Relaxed structures: Pnma Sr2Si(001) on F-43m GaAs(100)

3 cells of Sr2Si(001) on 8 of GaAs(100), with [100] along [01-1]; the film is strained by +4.0% and −1.2% in the plane and −1.1% along its normal. The learned potential PET-MAD placed the film on the substrate, for up to three pairs of terminations. DFT then relaxed up to 6 Å on each side of the interface, with the rest of the substrate held and the rest of the film rigid, and the same atoms of each slab alone.

The interface (64 As, 64 Ga, 30 Si and 60 Sr atoms), relaxed in r2SCAN+rVV10:
218
Lattice="0 7.9899 0 -15.9798 0 0 0 0 57.6" pbc="T T F"
Ga -7.989 -0.001 6.674
Ga 0.001 -0.001 6.674
Ga -11.984 3.994 6.674
Ga -3.994 3.994 6.674
As -11.988 1.708 6.768
As -3.998 1.708 6.768
As -7.996 2.286 6.769
As -0.006 2.286 6.769
As -7.993 5.703 6.768
As -0.003 5.703 6.768
As -11.991 6.281 6.769
As -4.001 6.281 6.769
Ga -13.986 1.995 8.276
Ga -9.992 1.996 8.275
Ga -5.996 1.995 8.276
Ga -2.002 1.996 8.275
Ga -13.987 5.991 8.275
Ga -9.991 5.99 8.276
Ga -5.997 5.991 8.275
Ga -2.001 5.99 8.276
As -13.981 3.991 9.722
As -9.99 3.992 9.724
As -5.991 3.991 9.722
As -2 3.992 9.724
As -13.985 7.987 9.724
As -9.986 7.986 9.722
As -5.995 7.987 9.724
As -1.996 7.986 9.722
Ga -11.985 0 11.131
Ga -7.99 0 11.131
Ga -3.995 0 11.131
Ga 0 0 11.131
Ga -11.985 3.995 11.131
Ga -7.99 3.995 11.131
Ga -3.995 3.995 11.131
Ga 0 3.995 11.131
As -11.985 1.998 12.544
As -7.99 1.998 12.544
As -3.995 1.998 12.544
As 0 1.998 12.544
As -11.985 5.992 12.544
As -7.99 5.992 12.544
As -3.995 5.992 12.544
As 0 5.992 12.544
Ga -13.982 1.998 13.956
Ga -9.987 1.998 13.956
Ga -5.992 1.998 13.956
Ga -1.998 1.998 13.956
Ga -13.982 5.992 13.956
Ga -9.987 5.992 13.956
Ga -5.992 5.992 13.956
Ga -1.998 5.992 13.956
As -13.982 0 15.368
As -9.987 0 15.368
As -5.992 0 15.368
As -1.998 0 15.368
As -13.982 3.995 15.368
As -9.987 3.995 15.368
As -5.992 3.995 15.368
As -1.998 3.995 15.368
Ga -11.985 0 16.781
Ga -7.99 0 16.781
Ga -3.995 0 16.781
Ga 0 0 16.781
Ga -11.985 3.995 16.781
Ga -7.99 3.995 16.781
Ga -3.995 3.995 16.781
Ga 0 3.995 16.781
As -11.985 1.998 18.193
As -7.99 1.998 18.193
As -3.995 1.998 18.193
As 0 1.998 18.193
As -11.985 5.992 18.193
As -7.99 5.992 18.193
As -3.995 5.992 18.193
As 0 5.992 18.193
Ga -13.982 1.998 19.606
Ga -9.987 1.998 19.606
Ga -5.992 1.998 19.606
Ga -1.998 1.998 19.606
Ga -13.982 5.992 19.606
Ga -9.987 5.992 19.606
Ga -5.992 5.992 19.606
Ga -1.998 5.992 19.606
As -13.982 0 21.018
As -9.987 0 21.018
As -5.992 0 21.018
As -1.998 0 21.018
As -13.982 3.995 21.018
As -9.987 3.995 21.018
As -5.992 3.995 21.018
As -1.998 3.995 21.018
Ga -15.977 0.044 22.396
Ga -15.97 4.02 22.408
Ga -11.992 3.998 22.436
Ga -7.969 3.954 22.442
Ga -7.974 7.917 22.427
Ga -11.981 0.01 22.458
Ga -4.037 0.001 22.457
Ga -4.007 4.001 22.453
As -7.899 1.921 23.812
As -0.007 2.03 23.805
As -15.968 6.045 23.778
As -11.962 2.022 23.876
As -4.072 2.005 23.876
As -7.971 5.935 23.887
As -11.996 5.983 23.875
As -4.112 5.993 23.877
Ga -2.013 6.059 25.105
Ga -9.865 1.96 25.22
Ga -2.019 1.999 25.184
Ga -14.025 2.121 25.245
Ga -9.985 5.829 25.276
Ga -14.03 6.121 25.253
Ga -6.02 1.975 25.438
Ga -6.064 5.979 25.481
As -2.378 4.08 26.485
As -9.711 7.844 26.575
As -1.662 7.983 26.619
Ga -9.363 3.869 26.671
As -14.07 4.131 26.702
As -14.008 0.168 26.822
As -5.769 7.97 26.893
As -6.695 3.94 27.03
Ga -11.654 1.097 27.183
Ga -0.341 4.065 27.714
Ga -3.514 6.664 27.785
Sr -11.859 5.943 28.055
Sr -3.422 1.953 28.465
Sr -8.081 1.302 28.612
As -10.664 2.928 28.739
Sr -13.934 2.215 29.148
Sr -0.509 7.158 29.345
Si -6.019 3.542 29.423
Sr -5.982 6.672 29.606
Si -0.68 3.762 29.978
Si -11.67 4.117 30.478
Sr -8.686 4.496 31.073
Sr -3.393 4.691 31.073
Si -3.281 7.854 31.324
Si -14.106 7.96 31.419
Sr -14.253 4.902 31.533
Si -8.351 7.655 31.499
Sr -11.18 1.363 31.759
Sr -5.933 1.819 32.006
Sr -0.786 1.813 32.226
Sr -11.263 5.784 33.381
Sr -0.897 5.983 33.542
Sr -6.13 5.973 33.554
Si -14.034 3.825 34.299
Si -8.707 3.825 34.299
Si -3.381 3.825 34.299
Sr -14.033 0.628 34.455
Sr -8.707 0.628 34.455
Sr -3.38 0.628 34.455
Sr -11.37 3.083 35.975
Sr -6.044 3.083 35.975
Sr -0.717 3.083 35.975
Si -11.37 7.875 36.13
Si -6.043 7.875 36.13
Si -0.716 7.875 36.13
Sr -14.034 5.713 36.886
Sr -8.707 5.713 36.886
Sr -3.38 5.713 36.886
Sr -14.034 1.718 38.271
Sr -8.708 1.718 38.271
Sr -3.381 1.718 38.271
Si -11.371 3.881 39.027
Si -6.044 3.881 39.027
Si -0.717 3.881 39.027
Sr -11.371 7.079 39.183
Sr -6.044 7.079 39.183
Sr -0.718 7.079 39.183
Sr -14.034 4.624 40.703
Sr -8.707 4.624 40.703
Sr -3.381 4.624 40.703
Si -14.034 7.822 40.858
Si -8.707 7.822 40.858
Si -3.381 7.822 40.858
Sr -11.37 1.995 41.614
Sr -6.044 1.995 41.614
Sr -0.717 1.995 41.614
Sr -11.37 5.989 42.999
Sr -6.044 5.989 42.999
Sr -0.717 5.989 42.999
Si -14.034 3.825 43.755
Si -8.707 3.825 43.755
Si -3.381 3.825 43.755
Sr -14.033 0.628 43.911
Sr -8.707 0.628 43.911
Sr -3.38 0.628 43.911
Sr -11.37 3.083 45.43
Sr -6.044 3.083 45.43
Sr -0.717 3.083 45.43
Si -11.37 7.875 45.586
Si -6.043 7.875 45.586
Si -0.716 7.875 45.586
Sr -14.03 5.788 46.344
Sr -8.703 5.788 46.344
Sr -3.377 5.788 46.344
Sr -14.038 1.848 47.754
Sr -8.711 1.848 47.754
Sr -3.385 1.848 47.754
Si -11.381 3.838 48.603
Si -6.054 3.838 48.603
Si -0.728 3.838 48.603
Sr -11.374 7.004 48.597
Sr -6.047 7.004 48.597
Sr -0.721 7.004 48.597
Si -14.036 7.92 50.159
Si -8.71 7.92 50.159
Si -3.383 7.92 50.159
Sr -14.044 4.841 50.336
Sr -8.717 4.841 50.336
Sr -3.391 4.841 50.336
Sr -11.371 1.556 50.945
Sr -6.045 1.556 50.945
Sr -0.718 1.556 50.945

The strained slab of Pnma Sr2Si(001) alone (30 Si and 60 Sr atoms), relaxed in r2SCAN+rVV10:
90
Lattice="0 7.9899 0 -15.9798 0 0 0 0 35.84" pbc="T T F"
Sr -14.045 2.197 6.904
Sr -8.718 2.196 6.906
Sr -3.393 2.198 6.904
Sr -11.382 6.912 7.56
Sr -6.056 6.912 7.56
Sr -0.729 6.913 7.559
Si -11.382 3.785 7.706
Si -6.055 3.787 7.708
Si -0.729 3.787 7.706
Sr -14.045 4.721 9.271
Sr -8.719 4.72 9.271
Sr -3.391 4.722 9.272
Si -14.046 7.903 9.264
Si -8.719 7.903 9.265
Si -3.393 7.904 9.264
Sr -11.382 1.893 10.125
Sr -6.053 1.894 10.126
Sr -0.729 1.893 10.124
Sr -11.381 5.938 11.539
Sr -6.056 5.938 11.538
Sr -0.727 5.938 11.539
Si -14.047 3.846 12.283
Si -8.72 3.846 12.283
Si -3.393 3.846 12.283
Sr -14.046 0.648 12.438
Sr -8.72 0.648 12.438
Sr -3.393 0.648 12.438
Sr -11.383 3.103 13.958
Sr -6.056 3.103 13.958
Sr -0.73 3.103 13.958
Si -11.382 7.896 14.114
Si -6.056 7.896 14.114
Si -0.729 7.896 14.114
Sr -14.046 5.733 14.87
Sr -8.72 5.733 14.87
Sr -3.393 5.733 14.87
Sr -14.047 1.738 16.254
Sr -8.72 1.738 16.254
Sr -3.394 1.738 16.254
Si -11.383 3.902 17.01
Si -6.057 3.902 17.01
Si -0.73 3.902 17.01
Sr -11.384 7.1 17.167
Sr -6.057 7.1 17.167
Sr -0.73 7.1 17.167
Sr -14.047 4.645 18.686
Sr -8.72 4.645 18.686
Sr -3.393 4.645 18.686
Si -14.047 7.842 18.841
Si -8.72 7.842 18.841
Si -3.394 7.842 18.841
Sr -11.383 2.015 19.597
Sr -6.057 2.015 19.597
Sr -0.73 2.015 19.597
Sr -11.383 6.01 20.983
Sr -6.056 6.01 20.983
Sr -0.73 6.01 20.983
Si -14.047 3.846 21.738
Si -8.72 3.846 21.738
Si -3.393 3.846 21.738
Sr -14.046 0.648 21.894
Sr -8.72 0.648 21.894
Sr -3.393 0.648 21.894
Sr -11.383 3.103 23.414
Sr -6.056 3.103 23.414
Sr -0.73 3.103 23.414
Si -11.382 7.896 23.569
Si -6.056 7.896 23.569
Si -0.729 7.896 23.569
Sr -14.043 5.808 24.327
Sr -8.716 5.808 24.327
Sr -3.389 5.808 24.327
Sr -14.051 1.868 25.737
Sr -8.724 1.868 25.737
Sr -3.398 1.868 25.737
Si -11.393 3.858 26.587
Si -6.067 3.858 26.587
Si -0.74 3.858 26.587
Sr -11.387 7.024 26.58
Sr -6.06 7.024 26.58
Sr -0.733 7.024 26.58
Si -14.049 7.941 28.142
Si -8.722 7.941 28.142
Si -3.396 7.941 28.142
Sr -14.056 4.862 28.319
Sr -8.73 4.862 28.319
Sr -3.403 4.862 28.319
Sr -11.384 1.576 28.928
Sr -6.057 1.576 28.928
Sr -0.731 1.576 28.928

The interface (64 As, 64 Ga, 30 Si and 60 Sr atoms), relaxed in r2SCAN+rVV10:
218
Lattice="0 7.9899 0 -15.9798 0 0 0 0 60.48" pbc="T T F"
As -11.982 1.977 7.182
As -3.992 1.977 7.182
As -15.977 5.972 7.182
As -7.987 5.972 7.182
Ga -13.483 1.994 8.967
Ga -10.49 1.994 8.974
Ga -5.493 1.994 8.967
Ga -2.501 1.994 8.974
Ga -14.485 5.989 8.974
Ga -9.488 5.989 8.967
Ga -6.496 5.989 8.974
Ga -1.498 5.989 8.967
As -13.981 3.991 10.295
As -9.988 3.994 10.293
As -5.991 3.991 10.295
As -1.998 3.994 10.293
As -13.983 7.989 10.293
As -9.986 7.986 10.295
As -5.993 7.989 10.293
As -1.997 7.986 10.295
Ga -7.99 0.022 11.727
Ga 0 0.022 11.727
Ga -11.985 4.017 11.727
Ga -7.991 3.974 11.726
Ga -3.995 4.017 11.727
Ga -0.001 3.974 11.726
Ga -11.986 7.969 11.726
Ga -3.996 7.969 11.726
As -11.985 1.998 13.141
As -7.99 1.998 13.141
As -3.995 1.998 13.141
As 0 1.998 13.141
As -11.985 5.992 13.141
As -7.99 5.992 13.141
As -3.995 5.992 13.141
As 0 5.992 13.141
Ga -13.982 1.998 14.554
Ga -9.987 1.998 14.554
Ga -5.992 1.998 14.554
Ga -1.998 1.998 14.554
Ga -13.982 5.992 14.554
Ga -9.987 5.992 14.554
Ga -5.992 5.992 14.554
Ga -1.998 5.992 14.554
As -13.982 0 15.966
As -9.987 0 15.966
As -5.992 0 15.966
As -1.998 0 15.966
As -13.982 3.995 15.966
As -9.987 3.995 15.966
As -5.992 3.995 15.966
As -1.998 3.995 15.966
Ga -11.985 0 17.379
Ga -7.99 0 17.379
Ga -3.995 0 17.379
Ga 0 0 17.379
Ga -11.985 3.995 17.379
Ga -7.99 3.995 17.379
Ga -3.995 3.995 17.379
Ga 0 3.995 17.379
As -11.985 1.998 18.791
As -7.99 1.998 18.791
As -3.995 1.998 18.791
As 0 1.998 18.791
As -11.985 5.992 18.791
As -7.99 5.992 18.791
As -3.995 5.992 18.791
As 0 5.992 18.791
Ga -13.982 1.998 20.203
Ga -9.987 1.998 20.203
Ga -5.992 1.998 20.203
Ga -1.998 1.998 20.203
Ga -13.982 5.992 20.203
Ga -9.987 5.992 20.203
Ga -5.992 5.992 20.203
Ga -1.998 5.992 20.203
As -13.982 0 21.616
As -9.987 0 21.616
As -5.992 0 21.616
As -1.998 0 21.616
As -13.982 3.995 21.616
As -9.987 3.995 21.616
As -5.992 3.995 21.616
As -1.998 3.995 21.616
Ga -11.985 0 23.028
Ga -7.99 0 23.028
Ga -3.995 0 23.028
Ga 0 0 23.028
Ga -11.985 3.995 23.028
Ga -7.99 3.995 23.028
Ga -3.995 3.995 23.028
Ga 0 3.995 23.028
As -15.946 2.014 24.437
As -7.996 2.012 24.423
As -11.98 5.99 24.41
As -7.94 5.977 24.443
As -3.96 5.989 24.443
As -11.978 1.983 24.451
As -3.974 2.004 24.471
As -0.007 5.973 24.474
Ga -6.017 2.12 25.844
Ga -9.974 5.983 25.796
Ga -13.962 1.939 25.882
Ga -9.977 1.93 25.853
Ga -1.936 2.125 25.871
Ga -5.93 5.923 25.888
Ga -2.005 5.91 25.939
Ga -13.951 5.968 25.857
As -6.171 0.074 27.173
As -1.757 0.081 27.2
As -9.936 3.951 27.209
As -13.991 3.933 27.313
As -9.947 7.937 27.294
As -5.849 3.988 27.427
As -13.928 7.943 27.353
As -2.064 3.971 27.502
Ga -3.968 7.675 27.929
Ga -11.925 4.781 28.272
Ga -7.958 4.473 28.553
Ga -11.89 7.177 28.633
Ga -15.954 4.52 28.715
Ga -8.051 7.18 28.66
Ga -15.842 7.26 28.754
Ga -4 3.925 29.323
As -3.95 6.362 29.798
Sr -12.715 1.776 30.422
As -7.956 3.036 30.478
As -15.927 2.949 30.646
Sr -6.165 0.536 30.725
Sr -1.926 0.591 30.744
As -12.197 6.592 31.102
Sr -9.17 6.024 31.38
Si -4.074 2.698 31.596
Sr -15.134 6.039 31.567
Si -9.809 2.885 31.802
Sr -4.153 5.72 32.45
Si -14.549 3.185 32.503
Sr -6.878 3.518 33.31
Sr -1.474 3.547 33.367
Sr -11.932 4.104 33.489
Si -12.138 7.327 33.46
Si -6.861 6.858 33.633
Si -1.478 6.876 33.681
Sr -9.465 0.918 34.284
Sr -4.109 1.01 34.27
Sr -14.808 0.889 34.444
Sr -14.902 4.973 35.615
Sr -9.219 5.058 35.75
Sr -4.094 5.018 35.922
Si -12.094 2.924 36.5
Si -6.768 2.924 36.5
Si -1.441 2.924 36.5
Sr -12.094 7.716 36.655
Sr -6.767 7.716 36.655
Sr -1.441 7.716 36.655
Sr -14.757 2.181 38.175
Sr -9.431 2.181 38.175
Sr -4.104 2.181 38.175
Si -14.757 6.974 38.331
Si -9.43 6.974 38.331
Si -4.103 6.974 38.331
Sr -12.094 4.811 39.087
Sr -6.767 4.811 39.087
Sr -1.441 4.811 39.087
Sr -12.095 0.816 40.472
Sr -6.768 0.816 40.472
Sr -1.442 0.816 40.472
Si -14.758 2.98 41.228
Si -9.431 2.98 41.228
Si -4.104 2.98 41.228
Sr -14.758 6.178 41.384
Sr -9.431 6.178 41.384
Sr -4.105 6.178 41.384
Sr -12.094 3.723 42.903
Sr -6.768 3.723 42.903
Sr -1.441 3.723 42.903
Si -12.094 6.92 43.059
Si -6.768 6.92 43.059
Si -1.441 6.92 43.059
Sr -14.758 1.093 43.815
Sr -9.431 1.093 43.815
Sr -4.104 1.093 43.815
Sr -14.757 5.088 45.2
Sr -9.431 5.088 45.2
Sr -4.104 5.088 45.2
Si -12.094 2.924 45.956
Si -6.768 2.924 45.956
Si -1.441 2.924 45.956
Sr -12.094 7.716 46.111
Sr -6.767 7.716 46.111
Sr -1.441 7.716 46.111
Sr -14.757 2.181 47.631
Sr -9.431 2.181 47.631
Sr -4.104 2.181 47.631
Si -14.757 6.974 47.786
Si -9.43 6.974 47.786
Si -4.103 6.974 47.786
Sr -12.09 4.886 48.545
Sr -6.764 4.886 48.545
Sr -1.437 4.886 48.545
Sr -12.098 0.946 49.955
Sr -6.772 0.946 49.955
Sr -1.445 0.946 49.955
Si -14.768 2.936 50.804
Si -9.441 2.936 50.804
Si -4.115 2.936 50.804
Sr -14.761 6.102 50.797
Sr -9.434 6.102 50.797
Sr -4.108 6.102 50.797
Si -12.097 7.019 52.36
Si -6.77 7.019 52.36
Si -1.443 7.019 52.36
Sr -12.104 3.94 52.536
Sr -6.778 3.94 52.536
Sr -1.451 3.94 52.536
Sr -14.758 0.654 53.146
Sr -9.432 0.654 53.146
Sr -4.105 0.654 53.146
